Relaxed crystal structures

NaB6 (Pm-3m), relaxed in PBEsol:
{"group": "Pm-3m", "cell": {"a": 4.149}, "sites": [["Na", "1a", 0, 0, 0], ["B", "6f", 0.1979, 0.5, 0.5]]}
